Relaxed structures: amorphous Fe60Nb20Si20

A learned potential made each cell by melting and quenching, and DFT then relaxed it at 0 K.

A cell of the glass, with its volume free (Fe60Nb20Si20), relaxed in r2SCAN:
100
Lattice="10.9559 0 0 0 10.9559 0 0 0 10.9559" pbc="T T T"
Fe 10.793 4.923 0.235
Fe 8.799 2.245 0.266
Nb 2.46 4.754 0.357
Nb 4.354 7.021 0.539
Nb 7.662 7.927 0.666
Si 10.509 7.248 0.822
Nb 2.282 8.966 0.809
Fe 5.843 1.763 1.014
Fe 0.652 2.656 1.016
Si 5.058 4.328 0.963
Nb 8.041 10.655 0.96
Si 3.89 0.221 1.233
Fe 7.316 3.909 1.357
Fe 8.774 5.709 1.401
Fe 3.206 2.593 1.625
Fe 1.579 6.675 1.83
Fe 5.421 8.798 1.863
Fe 10.245 9.342 1.966
Si 10.104 1 2.118
Fe 1.62 0.141 2.212
Fe 9.802 3.51 2.316
Si 7.702 1.926 2.575
Si 1.053 4.527 2.647
Fe 3.524 5.12 2.574
Nb 6.226 6.229 2.618
Nb 5.984 10.873 3.049
Si 3.576 7.374 3.094
Fe 3.57 9.72 3.149
Si 7.635 8.548 3.257
Nb 5.411 3.292 3.4
Fe 1.19 8.544 3.351
Fe 8.508 10.759 3.518
Fe 3.674 1.24 3.601
Nb 9.99 6.566 3.561
Nb 1.016 2.045 3.738
Nb 7.947 4.33 3.89
Fe 10.782 10.5 3.99
Fe 2.826 3.595 4.159
Fe 9.484 1.938 4.287
Fe 5.422 8.341 4.325
Fe 1.823 6.073 4.459
Fe 10.666 4.205 4.642
Si 2.066 10.55 4.688
Fe 9.355 8.703 4.958
Nb 6.838 1.479 5.099
Nb 4.607 5.744 5.088
Fe 3.003 8.358 5.177
Fe 7.338 6.98 5.259
Fe 7.039 9.691 5.474
Si 0.587 7.988 5.618
Nb 4.583 10.671 5.611
Si 9.047 0.035 5.743
Fe 4.398 2.762 5.84
Fe 0.352 0.575 6.019
Fe 2.424 1.584 5.998
Si 6.443 3.959 6.012
Fe 8.827 4.95 6.122
Si 2.409 4.419 6.268
Fe 8.72 2.65 6.358
Fe 0.339 5.611 6.432
Fe 0.23 3.039 6.765
Fe 9.479 7.077 6.812
Nb 5.088 7.858 6.896
Fe 2.287 9.815 7.076
Nb 2.389 7.062 7.406
Fe 7.584 8.343 7.38
Fe 7.589 0.268 7.54
Fe 4.505 4.614 7.485
Si 3.828 0.649 7.825
Si 9.945 1.21 7.753
Fe 5.893 2.227 7.84
Nb 10.16 9.455 7.758
Fe 2.965 2.726 8.002
Nb 7.003 5.513 8.056
Fe 1.292 0.818 8.302
Fe 9.85 4.84 8.274
Fe 5.581 10.14 8.271
Fe 8.362 2.657 8.699
Si 0.028 6.916 8.706
Nb 1.566 4.714 8.756
Fe 4.235 6.181 9.181
Si 1.324 9.176 9.247
Fe 8.707 7.064 9.341
Fe 3.704 8.658 9.254
Fe 6.091 7.803 9.416
Fe 7.733 9.53 9.459
Fe 9.238 0.354 9.65
Fe 10.676 2.765 9.561
Fe 4.207 3.811 9.742
Si 6.896 0.931 9.808
Fe 2.876 10.847 9.881
Fe 4.576 1.465 10.003
Fe 6.468 3.332 10.066
Si 2.147 2.265 10.189
Si 8.583 4.554 10.211
Fe 1.81 6.98 10.221
Fe 10.048 9.022 10.367
Fe 6.599 5.777 10.699
Fe 5.447 9.942 10.734
Nb 0.329 0.238 10.909

A cell of the glass, with its volume free (Fe60Nb20Si20), relaxed in r2SCAN:
100
Lattice="10.9457 0 0 0 10.9457 0 0 0 10.9457" pbc="T T T"
Nb 4.806 4.537 0.189
Fe 0.552 9.33 0.185
Nb 0.509 6.077 0.282
Fe 7.348 8.814 0.477
Si 8.696 6.445 0.582
Nb 9.151 2.895 0.688
Si 5.992 6.81 0.694
Fe 9.321 10.518 0.668
Nb 3.42 10.684 0.669
Fe 3.327 7.534 1.032
Fe 0.711 3.4 1.235
Si 5.096 1.653 1.335
Fe 3.05 2.708 1.363
Fe 7.391 0.9 1.601
Fe 2.771 5.172 1.684
Nb 0.942 0.69 1.774
Si 7.001 4.532 1.758
Nb 9.923 8.277 1.937
Fe 9.321 4.994 2.333
Fe 5.004 5.908 2.613
Fe 1.467 7.526 2.561
Nb 5.021 8.477 2.707
Si 7.666 9.678 2.657
Fe 4.852 3.591 2.757
Fe 2.592 9.651 2.785
Si 0.656 5.27 2.901
Nb 7.57 7.049 2.992
Fe 5.661 10.892 3.027
Nb 9.687 0.525 3.138
Fe 8.245 2.797 3.112
Fe 3.647 1.19 3.211
Fe 10.6 3.004 3.43
Nb 2.193 3.2 3.74
Si 0.396 9.444 3.837
Si 6.239 1.985 4.148
Nb 2.998 6.051 4.217
Fe 1.502 0.482 4.329
Nb 6.748 4.575 4.44
Fe 10.832 7.035 4.408
Fe 9.113 9.045 4.353
Si 3.895 10.332 4.631
Fe 7.711 0.289 4.707
Fe 9.31 5.084 4.688
Fe 6.519 9.098 4.823
Si 5.512 6.888 4.9
Fe 4.482 3.12 5.104
Fe 2.252 8.649 5.108
Fe 0.59 4.644 5.308
Fe 8.245 7.164 5.547
Nb 8.978 2.637 5.596
Fe 10.122 0.067 5.717
Si 0.694 2.173 5.759
Fe 3.077 1.341 5.909
Fe 5.6 0.404 6.206
Fe 2.706 4.232 6.33
Si 1.492 6.693 6.319
Fe 10.695 8.624 6.278
Fe 4.609 8.956 6.26
Si 8.275 9.49 6.445
Fe 6.624 2.696 6.565
Fe 5.254 4.909 6.597
Fe 10.232 6.185 6.803
Fe 1.316 10.811 6.836
Fe 3.719 6.614 6.971
Fe 6.384 7.412 7.103
Fe 8.07 0.753 7.216
Fe 10.529 3.9 7.326
Nb 7.78 5.176 7.336
Fe 4.425 2.454 7.442
Fe 2.419 8.729 7.504
Fe 10.432 1.508 7.797
Fe 8.893 7.747 7.847
Nb 1.924 2.399 8.161
Fe 1.332 5.225 8.355
Si 3.716 4.486 8.534
Si 4.536 8.21 8.457
Nb 9.922 10.132 8.547
Nb 3.934 10.807 8.513
Si 6.209 1.313 8.619
Nb 6.781 9.625 8.598
Nb 8.503 2.918 8.748
Fe 5.982 3.735 8.786
Nb 0.536 7.674 8.761
Fe 5.413 6.118 9.046
Fe 9.558 5.672 9.275
Fe 1.372 10.685 9.274
Si 7.43 7.135 9.442
Si 0.009 3.702 9.749
Fe 3.017 6.466 9.788
Fe 8.227 0.701 9.928
Fe 4.245 2.195 9.966
Si 2.644 8.817 10.003
Fe 9.401 8.245 10.188
Fe 10.646 1.277 10.255
Fe 7.368 4.934 10.309
Fe 2.3 4.119 10.424
Si 1.971 1.689 10.573
Fe 5.056 8.722 10.62
Fe 5.933 0.065 10.739
Fe 6.722 2.553 10.817

A cell of the glass, with its volume free (Fe60Nb20Si20), relaxed in r2SCAN:
100
Lattice="10.947 0 0 0 10.947 0 0 0 10.947" pbc="T T T"
Fe 10.706 9.188 0.139
Si 1.349 7.461 0.526
Nb 9.505 6.778 0.576
Fe 5.846 6.297 1.017
Fe 3.67 8.287 1.037
Fe 8.604 2.432 1.088
Si 3.67 10.589 1.086
Si 7.34 0.527 1.159
Nb 3.497 2.183 1.27
Fe 8.448 9.343 1.32
Fe 5.809 9.469 1.324
Fe 10.266 4.27 1.542
Si 7.812 4.779 1.517
Fe 3.085 6.153 1.546
Fe 1.616 9.625 1.653
Si 1.895 4.143 1.828
Nb 10.227 0.127 1.931
Fe 0.584 2.276 1.876
Fe 4.803 4.499 2.109
Fe 0.744 6.053 2.319
Fe 6.498 2.725 2.386
Fe 7.623 7.429 2.412
Fe 10.764 8.231 2.458
Fe 5.297 0.6 2.65
Si 1.924 0.591 2.891
Si 2.222 7.765 3.075
Fe 9.474 6.01 3.295
Fe 9.314 3.078 3.366
Nb 4.987 7.18 3.352
Fe 6.576 9.304 3.532
Fe 3.799 9.66 3.475
Si 4.353 2.752 3.674
Fe 7.222 5.42 3.651
Nb 7.906 0.725 3.77
Fe 0.276 4.328 3.914
Fe 10.657 1.14 4.105
Fe 1.891 2.65 4.146
Nb 9.192 9.017 4.112
Nb 2.849 5.291 4.177
Fe 5.273 4.593 4.51
Fe 3.506 0.898 4.649
Si 7.419 3.288 4.554
Nb 1.042 9.712 4.571
Si 5.569 10.825 4.928
Nb 0.492 6.903 4.994
Fe 7.38 7.344 5.125
Fe 3.13 7.78 5.234
Fe 5.798 1.997 5.505
Fe 5.304 8.738 5.71
Si 10.6 2.655 5.781
Nb 9.312 4.955 5.931
Fe 5.163 6.415 6.003
Si 3.209 9.932 6.037
Fe 7.521 9.927 5.959
Fe 1.592 1.089 6.051
Fe 9.959 10.842 6.06
Fe 1.274 4.216 6.197
Nb 3.845 3.34 6.351
Fe 6.583 4.354 6.364
Nb 8.226 1.967 6.678
Fe 2.811 6.051 6.8
Nb 9.601 8.063 6.946
Fe 1.503 8.298 7.247
Si 7.506 6.257 7.331
Nb 4.815 0.388 7.541
Si 0.52 5.978 7.599
Fe 3.919 8.247 7.78
Si 2.426 1.934 8.03
Si 5.995 2.72 7.982
Fe 2.001 10.538 7.965
Nb 6.585 8.479 8.074
Si 8.483 10.544 8.071
Fe 10.386 3.8 8.212
Nb 10.673 1.305 8.27
Nb 5.102 5.356 8.344
Fe 7.862 4.108 8.379
Fe 2.301 4.33 8.419
Fe 10.827 9.797 8.602
Fe 9.415 6.032 8.786
Fe 2.529 6.73 9.235
Fe 4.15 2.72 9.33
Fe 0.204 7.574 9.349
Fe 7.863 1.78 9.523
Fe 8.888 8.582 9.593
Si 4.722 9.688 9.733
Fe 3.189 0.586 9.889
Fe 7.28 5.974 9.921
Fe 2.246 9.19 9.986
Fe 7.055 10.283 10.037
Fe 4.736 7.33 10.076
Fe 1.796 2.641 10.243
Fe 9.339 0.096 10.373
Fe 9.004 4.21 10.403
Nb 0.677 5.066 10.424
Si 0.894 0.329 10.581
Fe 10.463 2.358 10.63
Nb 6.235 3.494 10.701
Nb 3.663 4.676 10.709
Fe 5.391 0.916 10.812
Si 6.998 8.039 10.869

A cell of the glass, with its volume free (Fe60Nb20Si20), relaxed in r2SCAN:
100
Lattice="10.9523 0 0 0 10.9523 0 0 0 10.9523" pbc="T T T"
Fe 7.889 7.382 0.024
Nb 1.626 1.152 0.132
Nb 10.723 8.132 0.178
Fe 8.529 9.681 0.245
Nb 3.178 5.534 0.27
Fe 5.754 6.427 0.336
Fe 3.992 8.14 0.405
Fe 9.255 0.972 0.561
Si 6.841 0.335 0.666
Si 3.584 2.841 0.66
Si 4.203 10.389 0.703
Si 0.58 5.46 0.776
Fe 9.779 3.711 0.967
Fe 1.838 9.667 1.007
Fe 7.227 4.367 1.327
Fe 9.325 6.098 1.433
Fe 2.01 7.327 1.583
Nb 6.31 8.84 1.595
Fe 5.704 2.241 1.849
Fe 1.637 3.424 1.922
Fe 10.487 10.313 1.9
Si 10.849 1.775 1.992
Fe 4.799 4.554 2.004
Fe 3.267 0.977 2.346
Fe 8.923 8.377 2.261
Fe 4.334 6.888 2.549
Fe 8.249 2.3 2.597
Fe 8.162 10.691 2.637
Si 2.643 5.249 2.887
Nb 6.769 6.391 2.871
Fe 0.175 5.9 3.115
Fe 0.56 8.4 3.078
Nb 3.585 9.221 3.064
Si 5.69 10.796 3.204
Fe 8.668 4.788 3.351
Si 1.336 10.602 3.472
Fe 10.51 3.441 3.58
Fe 6.425 3.894 3.618
Fe 1.389 1.972 3.901
Nb 3.795 3.038 4.01
Fe 9.997 1.013 4.142
Fe 2.341 7.065 4.182
Si 9.066 7.082 4.226
Fe 5.947 1.698 4.457
Nb 6.933 8.665 4.461
Fe 4.391 5.492 4.619
Fe 3.217 0.536 4.736
Nb 9.977 9.558 4.832
Fe 7.746 0.229 4.935
Fe 1.632 4.469 4.908
Fe 4.496 7.719 5.332
Nb 8.279 2.898 5.387
Fe 0.354 7.369 5.397
Fe 2.149 9.17 5.435
Nb 10.079 5.12 5.554
Fe 7.192 5.758 5.558
Fe 0.843 0.303 5.798
Si 5.732 3.815 5.793
Nb 5.084 10.253 5.815
Fe 10.731 2.493 5.941
Si 2.117 2.291 6.15
Si 4.494 1.773 6.457
Fe 3.577 3.971 6.619
Nb 2.472 6.566 6.75
Nb 8.703 7.692 6.85
Fe 6.823 1.324 6.865
Fe 5.043 5.83 7.124
Fe 7.433 9.976 7.137
Fe 5.986 8.015 7.21
Si 2.75 10.845 7.187
Nb 9.587 0.371 7.255
Si 10.928 6.425 7.581
Nb 0.876 3.925 7.723
Fe 8.837 5.096 7.73
Fe 3.687 8.733 7.724
Fe 6.754 4.14 7.79
Nb 0.646 9.015 7.796
Fe 0.965 1.142 8.227
Fe 8.629 2.714 8.225
Fe 5.074 0.105 8.292
Si 3.135 4.894 8.688
Si 6.191 2.155 8.838
Nb 3.294 2.258 8.835
Si 6.816 6.436 8.84
Si 9.023 9.226 8.945
Fe 4.334 6.962 9.214
Fe 7.831 0.453 9.328
Fe 9.475 6.858 9.331
Fe 1.224 6.17 9.493
Fe 2.965 10.411 9.537
Fe 10.352 2.179 9.745
Si 10.283 4.641 9.664
Nb 6.106 9.077 9.658
Si 2.212 8.202 9.863
Fe 10.734 10.553 10.017
Nb 5.347 4.198 10.082
Fe 8.052 4.838 10.133
Fe 1.404 3.632 10.354
Fe 4.987 1.214 10.555
Fe 7.542 2.516 10.782
